Relaxed structures: P6/mmm NbAu2(10-10) on Cmcm Ta3N5(001)

6 cells of NbAu2(10-10) on 4 of Ta3N5(001), with [0001] along [1-10]; the film is strained by +3.9% and +0.1% in the plane and −1.4% along its normal. The learned potential PET-MAD placed the film on the substrate, for up to three pairs of terminations. DFT then relaxed up to 6 Å on each side of the interface, with the rest of the substrate held and the rest of the film rigid, and the same atoms of each slab alone.

The interface (36 Au, 100 N, 18 Nb and 60 Ta atoms), relaxed in r2SCAN+rVV10:
214
Lattice="-1.937 5.1202 0 -13.5591 -5.1202 0 0 0 50.4" pbc="T T F"
N -11.625 -3.101 7.113
N -9.688 2.02 7.113
N -5.814 2.02 7.113
N -1.94 2.02 7.113
Ta -13.562 -3.659 7.378
Ta -11.625 1.461 7.378
Ta -7.751 1.461 7.378
Ta -3.877 1.461 7.378
N -11.624 -0.303 7.835
N -7.75 -0.303 7.835
N -3.876 -0.303 7.835
N -1.939 4.817 7.835
Ta -11.623 -1.88 8.938
Ta -7.749 -1.88 8.938
Ta -5.812 3.241 8.938
Ta -1.938 3.241 8.938
N -13.56 -2.613 9.048
N -9.686 -2.613 9.048
N -7.749 2.507 9.048
N -3.875 2.507 9.048
N -11.621 -0.463 10.446
N -7.747 -0.463 10.446
N -3.873 -0.463 10.446
N -1.935 4.658 10.446
N -11.623 -3.133 10.849
N -9.686 1.987 10.849
N -5.812 1.987 10.849
N -1.938 1.987 10.849
Ta -13.557 -3.74 11.047
Ta -11.62 1.381 11.047
Ta -7.745 1.38 11.047
Ta -3.872 1.381 11.047
Ta -11.622 -1.369 12.26
Ta -7.748 -1.369 12.26
Ta -3.874 -1.369 12.26
Ta -1.937 3.752 12.26
N -13.559 -1.963 12.4
N -9.685 -1.963 12.4
N -5.811 -1.963 12.4
N -3.874 3.158 12.4
N -13.559 -4.639 12.867
N -11.622 0.482 12.867
N -7.748 0.482 12.867
N -3.874 0.482 12.867
Ta -13.559 -3.104 14.211
Ta -9.685 -3.104 14.211
N -11.622 -2.426 14.211
N -7.748 -2.426 14.211
Ta -7.748 2.016 14.211
Ta -3.874 2.016 14.211
N -5.811 2.694 14.211
N -1.937 2.694 14.211
N -13.559 -4.639 15.555
N -11.622 0.482 15.555
N -7.748 0.482 15.555
N -3.874 0.482 15.555
N -13.559 -1.963 16.022
N -9.685 -1.963 16.022
N -5.811 -1.963 16.022
N -3.874 3.158 16.022
Ta -11.622 -1.369 16.163
Ta -7.748 -1.369 16.163
Ta -3.874 -1.369 16.163
Ta -1.937 3.752 16.163
Ta -13.559 -3.752 17.396
Ta -11.622 1.368 17.396
Ta -7.748 1.368 17.396
Ta -3.874 1.368 17.396
N -11.622 -3.158 17.536
N -9.685 1.963 17.536
N -5.811 1.963 17.536
N -1.937 1.963 17.536
N -11.622 -0.482 18.003
N -7.748 -0.482 18.003
N -3.874 -0.482 18.003
N -1.937 4.639 18.003
N -13.559 -2.694 19.347
N -9.685 -2.694 19.347
Ta -11.622 -2.016 19.347
Ta -7.748 -2.016 19.347
N -7.748 2.426 19.347
N -3.874 2.426 19.347
Ta -5.811 3.104 19.347
Ta -1.937 3.104 19.347
N -11.622 -0.482 20.691
N -7.748 -0.482 20.691
N -3.874 -0.482 20.691
N -1.937 4.639 20.691
N -11.622 -3.158 21.159
N -9.685 1.963 21.159
N -5.811 1.963 21.159
N -1.937 1.963 21.159
Ta -13.559 -3.752 21.299
Ta -11.622 1.368 21.299
Ta -7.748 1.368 21.299
Ta -3.874 1.368 21.299
Ta -11.622 -1.369 22.532
Ta -7.748 -1.369 22.532
Ta -3.874 -1.369 22.532
Ta -1.937 3.752 22.532
N -13.559 -1.963 22.672
N -9.685 -1.963 22.672
N -5.811 -1.963 22.672
N -3.874 3.158 22.672
N -13.559 -4.639 23.139
N -11.622 0.482 23.139
N -7.748 0.482 23.139
N -3.874 0.482 23.139
Ta -13.559 -3.104 24.483
Ta -9.685 -3.104 24.483
N -11.622 -2.426 24.483
N -7.748 -2.426 24.483
Ta -7.748 2.016 24.483
Ta -3.874 2.016 24.483
N -5.811 2.694 24.483
N -1.937 2.694 24.483
N -13.559 -4.639 25.827
N -11.622 0.482 25.827
N -7.748 0.482 25.827
N -3.874 0.482 25.827
N -13.559 -1.963 26.295
N -9.685 -1.963 26.295
N -5.811 -1.963 26.295
N -3.874 3.158 26.295
Ta -11.622 -1.369 26.435
Ta -7.748 -1.369 26.435
Ta -3.874 -1.369 26.435
Ta -1.937 3.752 26.435
Ta -13.546 -3.751 27.633
Ta -3.864 1.44 27.57
Ta -11.623 1.379 27.66
Ta -7.782 1.361 27.68
N -1.91 1.933 27.692
N -5.829 1.961 27.729
N -11.626 -3.141 27.782
N -9.701 1.995 27.857
N -11.619 -0.468 28.295
N -1.924 4.618 28.305
N -7.76 -0.457 28.351
N -3.857 -0.407 28.425
N -3.782 2.557 29.401
N -13.587 -2.861 29.551
N -9.762 -2.664 29.612
N -7.754 2.561 29.627
Ta -5.738 3.015 29.599
Ta -1.869 3.093 29.592
Ta -11.71 -2.022 29.656
Ta -7.822 -1.998 29.791
Ta -3.841 0.625 30.339
N -5.654 1.171 30.763
N -12.149 -0.55 31.03
N -2.11 1.268 31.094
Ta -13.726 -4.187 31.205
N -15 -0.899 31.153
N -8.081 -0.602 31.281
Ta -11.788 1.253 31.342
Ta -7.576 1.334 31.278
N -11.768 -3.16 31.355
N -3.472 -1.14 31.424
N -9.752 1.742 31.41
Nb -5.064 2.269 32.528
Nb -13.557 -0.849 32.688
Nb -3.027 0.22 32.875
Nb -7.956 -1.842 32.96
Nb -9.17 0.615 33.173
Nb -12.336 -3.426 33.263
Au -6.267 0.275 34.043
Au -7.326 2.804 34.007
Au -1.577 2.203 34.124
Au -2.612 4.707 34.125
Au -10.678 -1.419 34.182
Au -11.681 1.129 34.167
Au -3.968 1.229 35.394
Au -4.994 3.754 35.379
Au -12.941 -2.171 35.588
Au -8.415 -0.59 35.574
Au -13.923 0.308 35.58
Au -9.44 1.976 35.575
Nb -5.697 -0.952 36.737
Nb -10.232 -2.676 36.828
Nb -11.18 -0.113 36.833
Nb -1.266 0.761 36.785
Nb -6.673 1.591 36.757
Nb -2.228 3.322 36.758
Au -13 -2.233 38.199
Au -8.481 -0.527 38.199
Au -13.969 0.327 38.199
Au -3.961 1.18 38.199
Au -9.449 2.033 38.199
Au -4.929 3.74 38.199
Au -10.74 -1.383 39.41
Au -6.221 0.323 39.41
Au -11.709 1.177 39.41
Au -1.701 2.03 39.41
Au -7.189 2.883 39.41
Au -2.669 4.59 39.41
Nb -12.504 -3.513 40.812
Nb -7.984 -1.806 40.812
Nb -13.473 -0.953 40.812
Nb -3.465 -0.1 40.812
Nb -8.953 0.754 40.812
Nb -4.433 2.46 40.812
Au -10.739 -1.378 42.078
Au -6.219 0.328 42.078
Au -11.708 1.182 42.078
Au -1.7 2.035 42.078
Au -7.188 2.888 42.078
Au -2.668 4.595 42.078
Au -13.001 -2.234 43.358
Au -8.481 -0.527 43.358
Au -13.969 0.326 43.358
Au -3.961 1.18 43.358
Au -9.45 2.033 43.358
Au -4.93 3.74 43.358

The strained slab of P6/mmm NbAu2(10-10) alone (36 Au and 18 Nb atoms), relaxed in r2SCAN+rVV10:
54
Lattice="-1.937 5.1202 0 -13.5591 -5.1202 0 0 0 24" pbc="T T F"
Nb -12.471 -3.552 6.874
Nb -7.952 -1.845 6.874
Nb -13.44 -0.992 6.874
Nb -3.432 -0.138 6.874
Nb -8.92 0.715 6.874
Nb -4.401 2.422 6.874
Au -10.696 -1.418 7.7
Au -6.176 0.288 7.7
Au -11.664 1.142 7.7
Au -1.656 1.995 7.7
Au -7.145 2.848 7.7
Au -2.625 4.555 7.7
Au -12.956 -2.272 9.277
Au -8.436 -0.565 9.277
Au -13.924 0.289 9.277
Au -3.916 1.142 9.277
Au -9.405 1.995 9.277
Au -4.885 3.702 9.277
Nb -10.212 -2.697 10.502
Nb -5.692 -0.99 10.502
Nb -11.181 -0.137 10.502
Nb -1.173 0.716 10.502
Nb -6.661 1.57 10.502
Nb -2.141 3.277 10.502
Au -12.958 -2.268 11.935
Au -8.439 -0.561 11.935
Au -13.927 0.293 11.935
Au -3.919 1.146 11.935
Au -9.407 1.999 11.935
Au -4.888 3.706 11.935
Au -10.698 -1.417 13.146
Au -6.179 0.289 13.146
Au -11.667 1.143 13.146
Au -1.659 1.996 13.146
Au -7.147 2.849 13.146
Au -2.627 4.556 13.146
Nb -12.462 -3.547 14.549
Nb -7.942 -1.841 14.549
Nb -13.431 -0.987 14.549
Nb -3.423 -0.134 14.549
Nb -8.911 0.72 14.549
Nb -4.391 2.426 14.549
Au -10.697 -1.413 15.815
Au -6.178 0.294 15.815
Au -11.666 1.148 15.815
Au -1.658 2.001 15.815
Au -7.146 2.854 15.815
Au -2.626 4.561 15.815
Au -12.959 -2.268 17.094
Au -8.439 -0.561 17.094
Au -13.927 0.292 17.094
Au -3.92 1.146 17.094
Au -9.408 1.999 17.094
Au -4.888 3.706 17.094
